Relaxed surfaces of Au3LiO15Sr10 (Cm)

Miller indices refer to the conventional cell with roughly a = 5.4 Å, b = 12.9 Å, c = 13.3 Å, beta = 94.8°. A slab's termination, or an adsorbate's site, needn't be the most stable one. Unless it was free, the lattice is the bulk crystal's, which may come from another functional.

A (001) slab (3 Au, 1 Li, 15 O and 10 Sr atoms), relaxed in r2SCAN+rVV10 with the first 12 atoms held:
29
Lattice="5.2853 0 0 2.6426 6.5213 0 0 0 27.0893" pbc="T T F"
Li 0.696 0 11.449
Sr 3.374 1.966 11.474
Sr 6.016 4.555 11.474
O 5.994 2.127 11.578
O 3.352 4.394 11.578
O 2.171 0 12.87
Sr 1.018 1.974 14.021
Sr 3.661 4.547 14.021
Au 3.666 0 14.132
O 3.676 2.032 14.136
O 6.319 4.49 14.136
O 5.156 0 15.475
O 1.326 0 7.871
Sr 5.686 1.924 8.904
Sr 3.044 4.597 8.904
Au 2.96 0 8.965
O 3.007 2.046 9.015
O 5.65 4.475 9.015
O 4.542 0 10.241
Au 1.465 0 16.726
O 1.471 2.031 16.743
O 4.114 4.49 16.743
Sr 4.114 1.926 16.928
Sr 6.757 4.596 16.928
O 2.866 0 18.074
O 4.61 2.286 19.225
O 1.967 4.235 19.225
Sr 1.726 1.982 19.378
Sr 4.369 4.539 19.378

A (010) slab (6 Au, 2 Li, 30 O and 20 Sr atoms), relaxed in r2SCAN+rVV10:
58
Lattice="5.2853 0 0 0.8404 13.0535 0 0 0 26.5258" pbc="T T F"
O 0.899 13.024 7.522
Sr 5.029 2.284 8.015
O 2.336 2.587 7.982
O 4.515 5.268 8.012
O 1.545 7.784 7.951
O 3.834 10.432 7.992
Sr 3.449 13.003 8.041
Sr 1.854 5.386 8.05
Sr 4.231 7.876 8.104
Sr 1.152 10.57 8.059
O 3.795 1.331 9.948
O 0.749 3.881 9.91
O 2.326 11.709 9.941
Au 2.357 2.644 9.991
Au 4.523 5.209 10.023
O 3.043 6.492 10.017
Li 1.531 7.916 10.047
O 5.349 9.148 10.004
Au 3.81 10.415 10.005
Sr 5.003 2.361 11.935
Sr 1.142 10.603 11.904
Sr 3.469 13.028 11.867
O 2.336 2.641 12.039
Sr 1.877 5.306 11.976
Sr 4.208 7.88 11.987
O 3.794 10.44 12.047
O 4.542 5.18 12.066
O 1.538 7.774 12.117
O 0.003 0.001 12.3
O 2.646 0.001 14.226
O 4.181 7.774 14.409
O 4.979 2.641 14.486
O 1.899 5.18 14.459
Sr 4.519 5.306 14.55
Sr 1.565 7.88 14.539
O 1.152 10.44 14.479
Sr 2.361 2.361 14.591
Sr 3.784 10.603 14.622
Sr 6.112 13.028 14.659
Au 4.999 2.644 16.535
Au 1.881 5.209 16.503
O 5.685 6.492 16.508
Li 4.173 7.916 16.479
O 2.707 9.148 16.522
Au 1.167 10.415 16.521
O 1.153 1.331 16.578
O 3.392 3.881 16.615
O 4.969 11.709 16.585
Sr 1.589 7.876 18.422
Sr 2.386 2.284 18.51
O 4.978 2.587 18.543
O 1.873 5.268 18.514
Sr 4.496 5.386 18.475
O 1.191 10.432 18.534
Sr 3.794 10.57 18.466
Sr 6.092 13.003 18.485
O 4.188 7.784 18.575
O 3.542 13.024 19.004

A (001) slab (3 Au, 1 Li, 15 O and 10 Sr atoms), relaxed in r2SCAN+rVV10 with the first 12 atoms held:
29
Lattice="5.2853 0 0 2.6426 6.5213 0 0 0 27.0613" pbc="T T F"
O 4.553 0 11.61
Li 0.696 0 12.852
Sr 3.374 1.966 12.876
Sr 6.016 4.555 12.876
O 5.994 2.127 12.981
O 3.352 4.394 12.981
O 2.171 0 14.273
Sr 1.018 1.974 15.424
Sr 3.661 4.547 15.424
Au 3.666 0 15.535
O 3.676 2.032 15.538
O 6.319 4.49 15.538
Sr 2.704 1.978 7.71
Sr 5.346 4.543 7.71
O 5.098 2.29 7.867
O 2.455 4.231 7.867
O 1.58 0 8.995
Sr 5.628 1.898 10.174
Sr 2.986 4.624 10.174
Au 3.012 0 10.334
O 2.983 2.029 10.334
O 5.625 4.493 10.334
O 5.185 0 16.868
Au 1.509 0 18.138
O 1.443 2.051 18.067
O 4.086 4.47 18.067
Sr 4.045 1.958 18.207
Sr 6.687 4.563 18.207
O 3.131 0 19.234

A (11-1) slab (9 Au, 3 Li, 45 O and 30 Sr atoms), relaxed in r2SCAN+rVV10 with the first 39 atoms held:
87
Lattice="7.0364 0 0 -1.6694 13.6881 0 0 0 29.8976" pbc="T T F"
Sr 1.175 5.192 11.941
O 4.387 13.508 12.01
O 3.626 1.207 12.191
Li 2.805 8.058 12.154
O 0.927 2.694 12.278
Sr 4.514 10.823 12.371
Sr 1.364 0.402 12.855
O 4.772 8.424 12.888
O 2.251 9.824 13.03
Sr 4.717 5.624 13.31
O -0.197 11.221 13.252
Sr -0.023 8.606 13.809
O 5.194 3.215 13.927
O 2.506 4.704 13.985
Au 1.69 11.444 13.972
O 0.063 6.066 14.21
Sr 4.978 0.843 14.251
Sr 0.348 3.512 14.742
O 3.569 11.68 14.707
Au 1.943 6.329 14.931
O 1.13 13.141 14.884
O 0.307 0.835 15.227
Sr 3.622 9.05 15.217
Sr -1.13 11.851 15.629
O 3.826 6.525 15.664
O 1.356 7.949 15.937
Au 2.183 1.043 15.978
O 5.88 9.418 16.036
Sr 3.803 3.934 16.077
Sr -0.81 6.666 16.612
O 4.071 1.294 16.682
Li 0.82 9.532 16.825
O 1.641 2.681 16.863
O 5.978 4.169 16.95
Sr 2.529 12.297 17.043
Sr 6.416 1.876 17.526
O 2.787 9.898 17.56
O 0.266 11.298 17.701
O 4.854 12.695 17.923
Sr -0.534 8.895 7.768
O 4.235 8.27 8.422
O -0.142 6.763 8.458
Sr -0.326 4.237 8.712
O 1.719 9.599 8.693
Au 3.645 9.956 9.214
O 4.501 3.197 9.323
Sr 2.06 7.159 9.258
O 0.134 1.728 9.364
O 2.003 4.607 9.652
Sr 5.358 13.103 9.651
O 5.608 10.246 9.789
Sr 2.295 2.152 10.17
Au 3.913 4.806 10.278
O 3.285 11.615 10.366
Sr 5.606 7.524 10.568
O 0.573 13.084 10.619
Sr 0.886 10.445 10.842
O 5.815 5.004 11
O 3.369 6.438 11.332
Au 2.486 13.259 11.251
Sr 5.77 2.441 11.401
O 0.839 7.931 11.446
Sr 2.726 7.082 17.922
Sr 5.081 10.063 18.379
O 3.221 4.66 18.634
O 0.507 6.214 18.685
Au -0.295 12.92 18.687
Sr 2.949 2.193 18.961
O 5.13 7.563 18.981
Sr 5.453 4.928 19.329
O 1.604 13.104 19.34
O 0.618 0.919 19.505
Au 0 7.829 19.677
Sr 1.702 10.45 19.768
O 5.329 2.263 20.14
Sr 3.829 13.351 20.155
O 1.928 7.968 20.264
Sr 1.84 5.277 20.595
O -0.567 9.499 20.64
O 3.869 10.998 20.685
Au 0.258 2.51 20.75
O 2.177 2.86 21.245
Sr 4.155 8.003 21.191
Li 5.487 10.754 21.303
O -0.321 4.193 21.557
O 4.002 5.722 21.56
Sr 4.408 3.559 22.127

A (110) slab (9 Au, 3 Li, 45 O and 30 Sr atoms), relaxed in r2SCAN+rVV10 with the first 39 atoms held:
87
Lattice="7.0364 0 0 0.3156 13.0767 0 0 0 30.4326" pbc="T T F"
Sr 7.278 10.403 12.045
O 5.1 8.879 12.139
Sr 2.84 7.408 12.374
O 0.459 12.735 12.59
Li 4.79 4.815 12.663
Sr 6.702 2.129 12.873
O 2.608 10.047 12.953
O 4.491 1.028 13.176
O 6.757 4.895 13.48
Sr 2.649 12.722 13.457
Au 4.483 9.974 13.729
O 2.048 2.22 13.872
Sr 6.499 7.32 13.854
O 4.236 6.152 14.112
Sr 1.962 4.735 14.405
O 6.372 9.956 14.476
Au 3.928 2.208 14.639
O 1.788 7.377 14.818
Sr 6.104 12.638 14.854
O 3.942 11.188 15.141
O 5.811 2.129 15.394
Sr 1.68 10.199 15.473
Au 3.675 7.329 15.571
O 1.243 12.546 15.753
Sr 5.607 4.647 15.879
O 3.341 3.362 16.157
Sr 1.175 1.922 16.33
O 5.554 7.286 16.342
O 0.829 4.698 16.775
Sr 5.293 10.112 16.935
O 3.115 8.587 17.029
Sr 0.855 7.117 17.264
O 5.51 12.443 17.479
Li 2.805 4.523 17.553
Sr 4.717 1.837 17.763
O 0.623 9.756 17.843
O 2.506 0.736 18.065
Sr 0.664 12.43 18.346
O 4.772 4.603 18.37
O 2.007 0.624 7.881
Sr 1.57 2.895 8.053
O 6.403 1.371 8.247
Sr 4.165 0.198 8.356
O 4.76 10.855 8.364
O 1.836 5.206 8.807
Sr 1.378 7.557 8.974
Au 6.523 10.439 8.988
O 3.99 2.662 9.084
O 6.232 6.375 9.295
Sr 4.023 5.15 9.63
Au 5.884 2.516 9.739
O 1.299 10.165 9.753
Sr 1.157 12.99 9.8
O 3.702 7.674 10.049
Sr 3.587 10.351 10.416
O 0.757 2.42 10.47
Au 5.636 7.611 10.669
O 3.346 12.815 10.732
Sr 0.554 4.955 10.998
O 5.363 3.635 11.301
Sr 3.156 2.266 11.429
O 0.501 7.563 11.437
O 2.852 4.939 11.938
Au 2.493 9.702 18.626
Sr 4.495 7.048 18.734
O 0.082 1.925 18.836
O 2.234 5.808 18.94
Sr 7.052 4.462 19.227
O 4.381 9.679 19.339
Sr 4.191 12.289 19.55
Au 1.99 1.895 19.583
O 6.783 7.03 19.705
O 2.026 10.911 20.096
O 3.909 1.801 20.194
Au 1.637 6.97 20.455
O 6.345 12.4 20.509
Sr 3.687 4.336 20.629
Sr 6.71 9.945 20.639
Sr 6.148 1.569 21.116
O 1.434 3.091 21.09
O 3.548 6.898 21.122
O 5.865 4.396 21.639
Sr 3.197 9.306 21.776
O 1.038 8.139 21.937
Sr 5.883 6.918 22.118
Li 0.464 4.047 22.167
O 5.331 9.169 22.409

A (001) slab (6 Au, 2 Li, 30 O and 20 Sr atoms), relaxed in r2SCAN+rVV10 with the first 22 atoms held:
58
Lattice="5.2853 0 0 0 13.0426 0 0 0 28.492" pbc="T T F"
Li 0.696 0 12.852
Sr 3.374 1.966 12.876
Sr 0.731 4.555 12.876
Li 3.339 6.521 12.852
Sr 0.731 8.487 12.876
Sr 3.374 11.077 12.876
O 0.709 2.127 12.981
O 3.352 4.394 12.981
O 3.352 8.649 12.981
O 0.709 10.915 12.981
O 2.171 0 14.273
O 4.814 6.521 14.273
Sr 1.018 1.974 15.424
Sr 3.661 4.547 15.424
Sr 3.661 8.495 15.424
Sr 1.018 11.069 15.424
Au 3.666 0 15.535
O 3.676 2.032 15.538
O 1.034 4.49 15.538
Au 1.023 6.521 15.535
O 1.034 8.553 15.538
O 3.676 11.011 15.538
Sr 5.283 8.434 7.748
Sr 2.641 11.13 7.748
O 2.394 8.843 7.907
O 5.037 10.721 7.907
O 1.451 0.036 9.116
O 4.094 6.486 9.116
Sr 2.946 8.42 10.203
Sr 0.303 11.144 10.203
Au 2.987 0.065 10.346
Sr 0.439 1.923 10.317
Sr 3.082 4.599 10.317
Au 0.344 6.457 10.346
O 3.057 2.098 10.392
O 0.415 4.423 10.392
O 0.296 8.491 10.352
O 2.938 11.073 10.352
O 4.544 0.031 11.628
O 1.901 6.49 11.628
O 2.538 6.552 16.876
O 5.181 13.012 16.876
O 1.532 1.975 18.136
O 4.174 4.546 18.136
Au 4.145 6.585 18.136
O 4.052 8.626 18.069
O 1.409 10.938 18.069
Au 1.502 12.979 18.136
Sr 1.377 8.474 18.207
Sr 4.02 11.09 18.207
Sr 4.173 1.931 18.337
Sr 1.531 4.59 18.337
O 0.368 6.562 19.382
O 3.011 13.002 19.382
O 4.692 2.306 20.603
O 2.05 4.215 20.603
Sr 1.807 1.931 20.767
Sr 4.45 4.591 20.767
